Relaxed surfaces of ZrGeAs (P4/nmm)

Miller indices refer to the conventional cell with roughly a = 3.7 Å, c = 8.0 Å. A slab's termination, or an adsorbate's site, needn't be the most stable one. Unless it was free, the lattice is the bulk crystal's, which may come from another functional.

A (001) slab (4 As, 4 Ge and 4 Zr atoms), relaxed in r2SCAN:
12
Lattice="3.6869 0 0 0 3.6869 0 0 0 29.7341" pbc="T T F"
As 2.765 2.765 7.615
Zr 0.922 0.922 8.443
Ge 2.765 0.922 10.709
Ge 0.922 2.765 10.709
Zr 2.765 2.765 12.945
As 0.922 0.922 13.871
As 2.765 2.765 15.863
Zr 0.922 0.922 16.789
Ge 2.765 0.922 19.026
Ge 0.922 2.765 19.026
Zr 2.765 2.765 21.291
As 0.922 0.922 22.119
